Relaxed structures: R-3m RbNdO2(10-14) on Pm-3m LaAlO3(110)

2 cells of RbNdO2(10-14) on 3 of LaAlO3(110), with [1-210] along [001]; the film is strained by +3.9% and +3.3% in the plane and −2.2% along its normal. The learned potential PET-MAD placed the film on the substrate, for up to three pairs of terminations. DFT then relaxed up to 6 Å on each side of the interface, with the rest of the substrate held and the rest of the film rigid, and the same atoms of each slab alone.

The interface (21 Al, 21 La, 14 Nd, 91 O and 14 Rb atoms), relaxed in r2SCAN+rVV10:
161
Lattice="3.7748 0 0 0 16.0153 0 0 0 50.4" pbc="T T F"
O 1.888 4.324 6.953
O 1.888 9.662 6.953
O 1.888 15 6.953
O 0.001 2.529 7.853
La 0.001 5.275 7.917
O 0.001 7.867 7.853
La 0.001 10.613 7.917
O 0.001 13.205 7.853
La 0.001 15.952 7.917
Al 1.889 2.825 8.027
Al 1.889 8.163 8.027
Al 1.889 13.501 8.027
O 1.889 1.278 9.161
O 1.889 6.617 9.161
O 1.889 11.955 9.161
O 1.887 3.895 9.479
O 1.887 9.234 9.479
O 1.887 14.572 9.479
O 0 0.019 10.637
Al 1.888 0.004 10.636
Al 1.888 5.342 10.636
O 0 5.357 10.637
O 0 10.696 10.637
Al 1.888 10.68 10.636
La 3.773 2.647 10.662
La 3.773 7.986 10.662
La 3.773 13.324 10.662
O 1.888 1.38 11.931
O 1.888 6.718 11.931
O 1.888 12.057 11.931
O 1.89 4.064 12.045
O 1.89 9.403 12.045
O 1.89 14.741 12.045
La 0 0 13.313
O 0 2.669 13.313
Al 1.887 2.669 13.313
La 0 5.338 13.313
O 0 8.008 13.313
Al 1.887 8.008 13.313
La 0 10.677 13.313
O 0 13.346 13.313
Al 1.887 13.346 13.313
O 1.887 1.335 14.648
O 1.887 4.004 14.648
O 1.887 6.673 14.648
O 1.887 9.342 14.648
O 1.887 12.011 14.648
O 1.887 14.681 14.648
O 0 0 15.982
Al 1.887 0 15.982
La 0 2.669 15.982
O 0 5.338 15.982
Al 1.887 5.338 15.982
La 0 8.008 15.982
O 0 10.677 15.982
Al 1.887 10.677 15.982
La 0 13.346 15.982
O 1.887 1.335 17.317
O 1.887 4.004 17.317
O 1.887 6.673 17.317
O 1.887 9.342 17.317
O 1.887 12.011 17.317
O 1.887 14.681 17.317
La 0 0 18.651
O 0 2.669 18.651
Al 1.887 2.669 18.651
La 0 5.338 18.651
O 0 8.008 18.651
Al 1.887 8.008 18.651
La 0 10.677 18.651
O 0 13.346 18.651
Al 1.887 13.346 18.651
O 1.887 4.068 19.915
O 1.887 9.426 19.911
O 1.887 14.735 19.939
O 1.887 1.378 20.048
O 1.887 6.746 20.071
O 1.887 12.083 20.065
Al 1.887 0.004 21.341
La 0 2.7 21.292
O 0.001 5.361 21.277
La 0 7.92 21.302
O 0 10.737 21.345
Al 1.887 10.682 21.309
La 0 13.341 21.312
O 3.774 0.004 21.352
Al 1.888 5.326 21.391
O 1.887 3.831 22.456
O 1.887 9.28 22.483
O 1.887 14.562 22.527
O 1.887 1.22 22.845
O 1.887 6.563 22.868
O 1.887 11.911 22.888
Al 1.887 8.134 23.837
Al 1.887 2.799 23.89
O 0 8.006 23.884
La 0 10.554 23.982
Al 1.887 13.482 23.96
O 0 2.455 24.12
O 0 13.193 24.112
La 3.774 16 24.055
La 0 5.38 24.498
O 1.887 4.13 25.096
O 1.887 9.457 25.12
O 1.887 14.954 25.093
O 3.773 6.447 26.474
Nd 1.885 7.847 27.249
Rb 1.881 2.751 27.372
Rb 1.885 11.391 27.475
O 3.771 0.682 27.634
O 3.772 13.617 27.635
Nd 1.885 15.013 27.565
O 3.773 9.198 27.755
O 1.886 7.495 29.578
Rb 3.772 5.027 29.89
O 1.885 15.479 29.919
Nd 3.772 0.956 30.053
Nd 3.772 9.052 30.059
Rb 0.004 13.004 30.199
O 1.885 2.613 30.263
O 1.886 10.575 30.323
O 3.773 1.104 32.442
O 3.773 9.112 32.442
Nd 1.885 2.757 32.67
Rb 1.883 6.767 32.674
Nd 1.885 10.765 32.67
Rb 1.883 14.774 32.674
O 3.768 4.415 32.899
O 3.768 12.423 32.899
O 1.886 2.863 35.03
O 1.886 10.871 35.03
Rb 3.771 0.518 35.261
Nd 3.772 4.517 35.257
Rb 3.771 8.526 35.261
Nd 3.772 12.524 35.257
O 1.881 6.174 35.486
O 1.881 14.182 35.486
O 3.773 4.622 37.618
O 3.773 12.63 37.618
Rb 1.883 2.278 37.849
Nd 1.885 6.276 37.845
Rb 1.883 10.285 37.849
Nd 1.885 14.284 37.845
O 3.768 7.933 38.074
O 3.768 15.941 38.074
O 1.886 6.487 40.278
O 1.886 14.495 40.278
Nd 3.768 0.062 40.526
Rb 3.773 4.133 40.473
Nd 3.768 8.07 40.526
Rb 3.773 12.14 40.473
O 1.88 1.691 40.737
O 1.88 9.699 40.737
O 3.772 0.317 42.877
O 3.772 8.324 42.877
Nd 1.877 1.998 43.041
Nd 1.877 10.005 43.041
O 3.766 3.439 43.145
O 3.766 11.447 43.145
Rb 1.889 5.948 43.314
Rb 1.889 13.956 43.314

The strained slab of R-3m RbNdO2(10-14) alone (14 Nd, 28 O and 14 Rb atoms), relaxed in r2SCAN+rVV10:
56
Lattice="3.7748 0 0 0 16.0153 0 0 0 30.24" pbc="T T F"
Rb 1.886 3.251 7.156
Rb 1.886 11.259 7.156
O 3.772 5.826 7.325
O 3.772 13.833 7.325
Nd 1.884 7.247 7.473
Nd 1.884 15.255 7.473
O 3.772 0.89 7.567
O 3.772 8.898 7.567
O 1.885 7.52 9.713
O 1.885 15.528 9.713
Nd 3.771 1.12 9.905
Nd 3.771 9.127 9.905
Rb 3.774 5.052 9.95
Rb 3.774 13.06 9.95
O 1.885 2.664 10.135
O 1.885 10.671 10.135
O 3.773 1.203 12.305
O 3.773 9.211 12.305
Nd 1.884 2.857 12.532
Rb 1.883 6.866 12.536
Nd 1.884 10.864 12.532
Rb 1.883 14.874 12.536
O 3.768 4.514 12.761
O 3.768 12.522 12.761
O 1.886 2.962 14.893
O 1.886 10.97 14.893
Rb 3.771 0.618 15.124
Nd 3.772 4.616 15.12
Rb 3.771 8.625 15.124
Nd 3.772 12.623 15.12
O 1.881 6.273 15.349
O 1.881 14.281 15.349
O 3.773 4.722 17.48
O 3.773 12.729 17.48
Rb 1.883 2.377 17.712
Nd 1.884 6.375 17.707
Rb 1.883 10.384 17.712
Nd 1.884 14.383 17.707
O 3.768 0.025 17.936
O 3.768 8.033 17.936
O 1.886 6.586 20.14
O 1.886 14.594 20.14
Rb 3.772 4.232 20.336
Rb 3.772 12.24 20.336
Nd 3.768 0.161 20.389
Nd 3.768 8.169 20.389
O 1.88 1.791 20.6
O 1.88 9.798 20.6
O 3.772 0.416 22.74
O 3.772 8.424 22.74
Nd 1.877 2.097 22.904
Nd 1.877 10.104 22.904
O 3.766 3.539 23.007
O 3.766 11.546 23.007
Rb 1.889 6.047 23.176
Rb 1.889 14.055 23.176
